Relaxed point defects in YVO4 (I41/a)

Each is one defect in a periodic cell, named by the atoms that it adds and removes. Nearby atoms may have rearranged, and its site needn't be the most stable one. Unless it was free, the lattice is the bulk crystal's, which may come from another functional.

Ni in place of one Y atom (NiO40V10Y9, charge -1, atomic moments summing to 2 μB), loosely relaxed in r2SCAN:
60
Lattice="7.5419 2.514 -5.6017 -2.514 7.5419 -5.6017 7.5419 2.514 5.6017" pbc="T T T"
O 4.279 7.538 -7.907
O 5.785 10.077 -7.874
Y 7.532 6.219 -6.982
V 5.025 8.79 -6.981
O 6.309 8.05 -6.097
O 1.303 8.065 -6.11
O 8.78 9.502 -6.105
O 3.747 9.552 -6.098
O 1.252 5.54 -5.127
O 6.289 5.538 -5.102
O -1.274 7.038 -5.084
O 3.768 7.029 -5.123
O 8.774 6.983 -5.09
O 11.335 10.609 -5.091
Y 2.526 3.785 -4.215
V 10.014 6.213 -4.177
V -0.03 6.29 -4.204
V 5.054 6.277 -4.205
Y 2.498 8.784 -4.215
Y 7.559 8.786 -4.199
V 10.098 11.379 -4.175
Ni 7.548 3.761 -3.609
O 5.87 2.626 -3.33
O 9.218 4.907 -3.336
O -0.751 4.993 -3.296
O 4.265 5.032 -3.275
O 0.761 7.533 -3.273
O 10.76 7.53 -3.299
O 5.776 7.572 -3.296
O 9.345 10.066 -3.296
O 3.349 2.507 -2.41
O 11.74 5.031 -2.405
O 1.779 4.966 -2.295
O 6.79 4.999 -2.279
O 8.29 7.536 -2.306
O 3.248 7.599 -2.293
O 13.285 7.602 -2.338
O 6.825 9.986 -2.333
V 2.563 1.245 -1.479
V 12.521 6.294 -1.475
Y 5.002 3.785 -1.419
Y 10.086 3.753 -1.415
V 2.512 6.283 -1.432
V 7.539 6.288 -1.379
Y 10.055 8.795 -1.393
Y 5.037 8.858 -1.379
O 1.336 2.008 -0.632
O 13.753 5.533 -0.632
O 8.821 5.528 -0.5
O 3.787 5.575 -0.507
O 6.256 7.031 -0.494
O 11.263 7.016 -0.506
O 3.76 3.034 0.476
O 8.829 3.019 0.482
O 6.259 4.522 0.48
O 11.329 4.508 0.478
V 7.543 3.769 1.369
Y 5.006 6.292 1.401
O 6.794 2.509 2.283
O 8.289 5.03 2.284

Ni in place of one Y atom (NiO40V10Y9, charge +1), loosely relaxed in r2SCAN:
60
Lattice="7.5419 2.514 -5.6017 -2.514 7.5419 -5.6017 7.5419 2.514 5.6017" pbc="T T T"
O 4.299 7.542 -7.944
O 5.801 9.913 -7.698
Y 7.588 6.308 -6.981
V 5.008 8.708 -6.875
O 1.178 8.024 -6.085
O 3.639 9.508 -6.126
O 8.719 9.495 -6.135
O 6.236 7.825 -5.928
O 11.255 10.545 -5.211
O 6.411 5.257 -5.132
O 1.233 5.586 -5.109
O 3.777 7.009 -5.129
O 8.795 7.007 -5.118
O -1.575 7.105 -5.06
Ni 7.364 3.609 -4.882
V 5.104 6.235 -4.301
V -0.115 6.316 -4.273
Y 2.5 3.789 -4.19
V 10.059 6.267 -4.179
Y 2.478 8.795 -4.231
Y 7.588 8.779 -4.212
V 10.129 11.396 -4.247
O 6.059 2.756 -3.657
O 4.352 5.021 -3.364
O 0.622 7.565 -3.372
O -0.702 5.054 -3.273
O 5.782 7.46 -3.311
O 10.817 7.562 -3.279
O 9.373 10.149 -3.297
O 9.364 5.041 -3.242
O 3.323 2.511 -2.292
O 1.843 4.981 -2.299
O 11.872 5.035 -2.286
O 3.175 7.555 -2.348
O 8.29 7.618 -2.292
O 13.317 7.605 -2.32
O 6.815 10.028 -2.311
O 6.809 5.16 -2.13
Y 5.018 8.69 -1.473
V 2.488 1.253 -1.413
Y 5.121 3.816 -1.416
Y 9.987 3.764 -1.411
V 2.515 6.28 -1.387
V 12.529 6.371 -1.436
Y 10.046 8.838 -1.435
V 7.595 6.368 -1.292
O 13.901 5.49 -0.636
O 3.863 5.575 -0.537
O 11.286 7.072 -0.503
O 1.12 1.897 -0.431
O 8.884 5.565 -0.436
O 6.336 7.192 -0.35
O 3.778 3.026 0.477
O 8.815 2.999 0.514
O 6.301 4.524 0.53
O 11.344 4.539 0.461
V 7.562 3.758 1.432
Y 5.022 6.312 1.395
O 6.811 2.454 2.285
O 8.321 5.012 2.374

Ni in place of one Y atom (NiO40V10Y9, charge -3, atomic moments summing to 2 μB), loosely relaxed in r2SCAN:
60
Lattice="7.5419 2.514 -5.6017 -2.514 7.5419 -5.6017 7.5419 2.514 5.6017" pbc="T T T"
O 4.272 7.517 -7.914
O 5.785 10.062 -7.858
Y 7.547 6.23 -6.996
V 5.025 8.778 -6.972
O 6.321 8.009 -6.094
O 1.303 8.051 -6.114
O 8.748 9.533 -6.113
O 3.744 9.571 -6.083
O 1.259 5.534 -5.129
O 6.278 5.516 -5.105
O 3.77 7.034 -5.127
O 8.774 6.984 -5.105
O -1.259 7.059 -5.091
O 11.332 10.608 -5.106
Y 2.499 3.779 -4.208
V 10.02 6.215 -4.181
V -0.032 6.29 -4.211
V 5.056 6.273 -4.209
Y 2.516 8.785 -4.2
Y 7.584 8.781 -4.217
V 10.092 11.382 -4.183
Ni 7.543 3.768 -3.645
O 5.853 2.616 -3.333
O 9.23 4.921 -3.335
O -0.767 4.997 -3.306
O 4.252 5.033 -3.285
O 0.768 7.533 -3.283
O 10.774 7.537 -3.306
O 5.794 7.566 -3.31
O 9.339 10.068 -3.3
O 3.344 2.507 -2.388
O 11.741 5.033 -2.385
O 1.751 4.927 -2.298
O 3.274 7.637 -2.295
O 8.303 7.576 -2.311
O 13.295 7.59 -2.34
O 6.817 10.005 -2.338
O 6.778 4.995 -2.243
V 2.558 1.245 -1.467
V 12.527 6.296 -1.465
Y 10.062 3.745 -1.4
Y 5.022 3.797 -1.404
V 2.51 6.283 -1.448
V 7.543 6.298 -1.366
Y 5.03 8.843 -1.391
Y 10.05 8.79 -1.414
O 1.331 2.003 -0.609
O 13.757 5.537 -0.61
O 3.815 5.545 -0.517
O 8.837 5.494 -0.478
O 11.268 7.031 -0.51
O 6.234 7.085 -0.49
O 3.772 3.008 0.488
O 8.847 2.98 0.493
O 11.315 4.533 0.485
O 6.236 4.55 0.496
V 7.544 3.768 1.361
Y 4.995 6.299 1.367
O 6.781 2.492 2.284
O 8.301 5.043 2.291

Ni in place of one Y atom (NiO40V10Y9, charge -2, atomic moments summing to 1 μB), loosely relaxed in r2SCAN:
60
Lattice="7.5419 2.514 -5.6017 -2.514 7.5419 -5.6017 7.5419 2.514 5.6017" pbc="T T T"
O 5.752 10.119 -7.978
O 4.305 7.485 -7.894
V 5.04 8.828 -7.07
Y 7.532 6.255 -6.956
O 6.339 8.136 -6.163
O 1.306 8.048 -6.104
O 3.804 9.54 -6.089
O 8.804 9.566 -6.092
O 6.187 5.642 -5.186
O 1.286 5.522 -5.1
O -1.212 7.005 -5.117
O 3.716 7.009 -5.072
O 8.739 7.038 -5.118
O 11.371 10.566 -5.103
Ni 8.23 3.629 -4.203
Y 2.533 3.767 -4.199
V 0.028 6.265 -4.176
V 5.019 6.282 -4.172
V 10.058 6.278 -4.225
Y 2.522 8.803 -4.203
Y 7.548 8.779 -4.199
V 10.059 11.295 -4.207
O -0.743 4.995 -3.283
O 4.281 4.964 -3.279
O 9.338 5.01 -3.28
O 0.783 7.55 -3.272
O 5.765 7.604 -3.303
O 10.812 7.577 -3.307
O 9.313 10.001 -3.311
O 5.69 2.391 -3.182
O 3.2 2.558 -2.264
O 1.753 5.019 -2.308
O 11.835 4.978 -2.312
O 6.781 5.079 -2.282
O 3.286 7.551 -2.292
O 8.281 7.581 -2.294
O 13.324 7.553 -2.319
O 6.804 10.051 -2.294
V 2.514 1.257 -1.363
Y 5.062 3.759 -1.427
Y 10.05 3.791 -1.411
V 2.515 6.281 -1.4
V 7.531 6.295 -1.385
V 12.566 6.276 -1.407
Y 5.027 8.823 -1.364
Y 10.076 8.778 -1.412
O 3.779 5.52 -0.496
O 8.813 5.529 -0.482
O 13.799 5.538 -0.519
O 6.247 7.039 -0.473
O 11.257 7.003 -0.506
O 1.233 1.958 -0.432
O 3.84 3.005 0.488
O 8.837 3.042 0.508
O 6.278 4.51 0.491
O 11.273 4.516 0.515
V 7.553 3.777 1.403
Y 5.017 6.277 1.406
O 6.812 2.502 2.307
O 8.279 5.051 2.32

Ni in place of one Y atom (NiO40V10Y9, atomic moments summing to 1 μB), loosely relaxed in r2SCAN:
60
Lattice="7.5419 2.514 -5.6017 -2.514 7.5419 -5.6017 7.5419 2.514 5.6017" pbc="T T T"
O 4.315 7.528 -7.934
O 5.805 9.925 -7.704
Y 7.581 6.277 -6.97
V 5.019 8.711 -6.881
O 1.189 8.018 -6.092
O 3.65 9.501 -6.126
O 8.72 9.507 -6.136
O 6.254 7.849 -5.939
O 11.259 10.54 -5.189
O 6.436 5.298 -5.073
O 1.239 5.583 -5.112
O 3.791 6.999 -5.134
O 8.805 7.026 -5.129
O -1.561 7.105 -5.033
Ni 7.394 3.628 -4.825
V 5.12 6.234 -4.282
V -0.11 6.311 -4.269
Y 2.523 3.795 -4.204
V 10.06 6.265 -4.186
Y 2.479 8.785 -4.237
Y 7.592 8.786 -4.204
V 10.119 11.401 -4.238
O 5.99 2.727 -3.582
O 0.626 7.563 -3.37
O -0.701 5.045 -3.273
O 4.348 5.028 -3.344
O 5.78 7.485 -3.302
O 10.81 7.58 -3.297
O 9.367 10.15 -3.277
O 9.337 5.072 -3.242
O 11.814 5.014 -2.364
O 3.316 2.527 -2.296
O 1.834 4.984 -2.298
O 3.176 7.552 -2.341
O 8.292 7.623 -2.287
O 13.328 7.587 -2.334
O 6.798 10.027 -2.31
O 6.802 5.162 -2.128
V 12.534 6.304 -1.486
Y 4.99 8.736 -1.455
V 2.497 1.255 -1.422
Y 5.12 3.797 -1.43
Y 9.994 3.782 -1.422
V 2.513 6.277 -1.383
Y 10.072 8.818 -1.43
V 7.585 6.375 -1.294
O 13.833 5.483 -0.666
O 3.865 5.57 -0.54
O 11.311 7.04 -0.514
O 1.169 1.908 -0.442
O 8.873 5.57 -0.437
O 6.325 7.196 -0.357
O 3.787 3.023 0.473
O 8.816 3.002 0.508
O 6.308 4.526 0.516
O 11.313 4.525 0.471
V 7.563 3.762 1.425
Y 5.024 6.304 1.401
O 6.803 2.451 2.257
O 8.331 5.014 2.363
